Relaxed structures from a DFT study of Pt on Ge's site in Ge (Fd-3m)

They can include metastable forms and reference structures, such as a clean host or a free molecule. Learned potentials proposed many of the starting structures, and made any amorphous part.

A periodic cell (Ge215Pt, charge -1, net moment 1 μB), relaxed in HSE06:
216
Lattice="-16.9712 0.0001 0 -0.0001 16.9732 0 0 0 -16.9735" pbc="T T T"
Ge -2.208 9.108 -16.452
Ge -16.178 12.109 -16.452
Ge -16.263 0.709 -16.266
Ge -10.588 0.726 -16.261
Ge -4.947 0.706 -16.265
Ge -13.438 3.538 -16.265
Ge -7.797 3.518 -16.261
Ge -2.123 3.535 -16.266
Ge -5.022 6.293 -16.251
Ge -16.268 6.366 -16.262
Ge -10.608 6.368 -16.265
Ge -13.436 9.198 -16.262
Ge -7.78 9.193 -16.266
Ge -10.606 12.024 -16.266
Ge -4.95 12.019 -16.262
Ge -7.777 14.849 -16.265
Ge -13.363 14.924 -16.251
Ge -2.117 14.851 -16.262
Ge -14.856 4.95 -14.85
Ge -12.02 7.786 -14.85
Ge -0.758 7.805 -14.922
Ge -3.511 10.557 -14.921
Ge -14.875 10.66 -14.921
Ge -6.366 13.431 -14.85
Ge -0.656 13.412 -14.922
Ge -3.529 16.267 -14.85
Ge -12.022 2.125 -14.849
Ge -6.364 2.118 -14.849
Ge -0.707 2.122 -14.849
Ge -3.543 4.94 -14.846
Ge -9.196 4.951 -14.849
Ge -6.375 7.772 -14.846
Ge -9.193 10.609 -14.849
Ge -12.011 13.445 -14.846
Ge -14.842 16.277 -14.846
Ge -9.189 16.266 -14.849
Ge -2.121 6.373 -13.455
Ge -16.286 9.216 -13.514
Ge -4.942 9.195 -13.455
Ge -13.444 12.022 -13.455
Ge -2.099 12.001 -13.514
Ge -16.265 14.844 -13.455
Ge -13.436 0.716 -13.428
Ge -7.774 0.703 -13.434
Ge -2.119 0.707 -13.431
Ge -16.266 3.536 -13.431
Ge -10.612 3.541 -13.434
Ge -4.95 3.528 -13.428
Ge -13.441 6.371 -13.443
Ge -7.787 6.365 -13.428
Ge -10.607 9.196 -13.431
Ge -7.779 12.021 -13.431
Ge -4.944 14.846 -13.443
Ge -10.599 14.852 -13.428
Ge -14.875 7.805 -12.067
Ge -0.707 10.608 -12.055
Ge -3.511 13.412 -12.067
Ge -14.851 2.126 -12.013
Ge -9.193 2.122 -12.025
Ge -3.534 2.118 -12.013
Ge -12.028 4.958 -12.022
Ge -6.364 4.951 -12.02
Ge -0.714 4.956 -12.028
Ge -9.197 7.781 -12.013
Ge -3.536 7.779 -12.033
Ge -12.027 10.616 -12.028
Ge -6.359 10.602 -12.028
Ge -14.85 13.438 -12.033
Ge -9.189 13.436 -12.013
Ge -12.022 16.266 -12.02
Ge -6.357 16.259 -12.022
Ge -0.7 16.26 -12.028
Ge -16.264 0.704 -10.603
Ge -10.606 0.709 -10.608
Ge -4.946 0.698 -10.602
Ge -13.439 3.545 -10.602
Ge -7.78 3.535 -10.608
Ge -2.121 3.539 -10.603
Ge -16.269 6.384 -10.627
Ge -10.616 6.369 -10.602
Ge -4.947 6.368 -10.61
Ge -13.454 9.199 -10.627
Ge -7.775 9.194 -10.603
Ge -2.117 9.198 -10.624
Ge -16.269 12.019 -10.624
Ge -10.61 12.023 -10.603
Ge -4.932 12.018 -10.627
Ge -13.439 14.849 -10.61
Ge -7.769 14.848 -10.602
Ge -2.117 14.833 -10.627
Ge -12.022 2.125 -9.195
Ge -6.363 2.119 -9.195
Ge -0.707 2.122 -9.188
Ge -14.858 4.97 -9.201
Ge -9.196 4.952 -9.195
Ge -3.533 4.957 -9.189
Ge -12.04 7.787 -9.201
Ge -6.358 7.782 -9.189
Ge -0.708 7.789 -9.197
Ge -14.859 10.61 -9.197
Ge -9.193 10.609 -9.188
Ge -3.527 10.607 -9.197
Ge -12.028 13.435 -9.189
Ge -6.345 13.43 -9.201
Ge -0.706 13.428 -9.197
Ge -3.528 16.247 -9.201
Ge -14.852 16.26 -9.189
Ge -9.19 16.266 -9.195
Ge -13.436 0.708 -7.782
Ge -7.777 0.706 -7.778
Ge -2.118 0.691 -7.782
Ge -10.609 3.538 -7.778
Ge -4.949 3.536 -7.782
Ge -16.267 3.553 -7.782
Ge -13.448 6.378 -7.773
Ge -7.779 6.366 -7.782
Ge -2.12 6.376 -7.773
Ge -16.271 9.201 -7.77
Ge -10.624 9.197 -7.782
Ge -4.939 9.196 -7.773
Ge -13.446 12.021 -7.773
Ge -7.762 12.02 -7.782
Ge -2.115 12.016 -7.77
Ge -16.266 14.841 -7.773
Ge -4.938 14.839 -7.773
Ge -10.606 14.851 -7.782
Ge -14.851 2.132 -6.376
Ge -9.193 2.122 -6.364
Ge -3.534 2.112 -6.376
Ge -12.027 4.957 -6.369
Ge -6.364 4.951 -6.367
Ge -0.707 4.965 -6.354
Ge -9.202 7.781 -6.376
Ge -12.036 10.608 -6.354
Ge -6.35 10.609 -6.354
Ge -9.183 13.436 -6.376
Ge -12.021 16.267 -6.367
Ge -6.358 16.26 -6.369
Ge -0.708 16.252 -6.354
Ge -14.86 7.79 -6.346
Ge -3.525 7.79 -6.345
Ge -0.707 10.608 -6.338
Ge -14.861 13.427 -6.345
Ge -3.526 13.428 -6.346
Ge -16.263 0.715 -4.962
Ge -10.607 0.707 -4.95
Ge -4.946 0.702 -4.955
Ge -13.44 3.542 -4.955
Ge -7.778 3.537 -4.95
Ge -2.123 3.528 -4.962
Ge -10.612 6.369 -4.955
Ge -4.951 6.364 -4.952
Ge -7.786 9.193 -4.962
Ge -10.599 12.025 -4.962
Ge -7.773 14.848 -4.955
Ge -13.435 14.853 -4.952
Ge -16.278 6.388 -4.919
Ge -13.458 9.208 -4.919
Ge -2.116 9.199 -4.907
Ge -16.269 12.018 -4.907
Ge -4.927 12.009 -4.919
Ge -2.108 14.829 -4.919
Ge -12.023 2.128 -3.541
Ge -6.362 2.116 -3.541
Ge -0.707 2.122 -3.541
Ge -3.537 4.937 -3.548
Ge -14.852 4.954 -3.535
Ge -9.199 4.953 -3.541
Ge -12.025 7.782 -3.535
Ge -6.378 7.778 -3.548
Ge -0.695 7.816 -3.464
Ge -14.887 10.597 -3.464
Ge -9.193 10.609 -3.541
Ge -3.499 10.621 -3.464
Ge -12.007 13.439 -3.548
Ge -6.361 13.435 -3.535
Ge -0.719 13.401 -3.464
Ge -14.848 16.281 -3.548
Ge -9.187 16.264 -3.541
Ge -3.533 16.263 -3.535
Ge -13.432 0.715 -2.125
Ge -7.779 0.708 -2.123
Ge -2.118 0.706 -2.122
Ge -16.268 3.538 -2.122
Ge -10.606 3.535 -2.123
Ge -4.953 3.529 -2.125
Ge -13.427 6.356 -2.122
Ge -7.786 6.362 -2.125
Ge -2.14 6.352 -2.127
Ge -10.608 9.198 -2.122
Ge -4.963 9.175 -2.127
Ge -13.422 12.042 -2.127
Ge -7.777 12.019 -2.122
Ge -16.245 14.865 -2.127
Ge -10.6 14.855 -2.125
Ge -4.959 14.861 -2.122
Ge -16.311 9.241 -1.964
Ge -2.075 11.976 -1.964
Ge -14.851 2.124 -0.708
Ge -9.193 2.122 -0.71
Ge -3.535 2.12 -0.708
Ge -12.017 4.946 -0.704
Ge -6.405 4.91 -0.713
Ge -0.712 4.952 -0.708
Ge -3.654 7.661 -0.72
Ge -14.833 7.763 -0.696
Ge -9.195 7.781 -0.708
Ge -12.023 10.613 -0.708
Ge -6.363 10.604 -0.708
Ge -9.191 13.436 -0.708
Ge -3.552 13.454 -0.696
Ge -14.732 13.556 -0.72
Ge -11.981 16.307 -0.714
Ge -6.369 16.271 -0.705
Ge -0.703 16.265 -0.708
Pt -0.707 10.608 -0.544
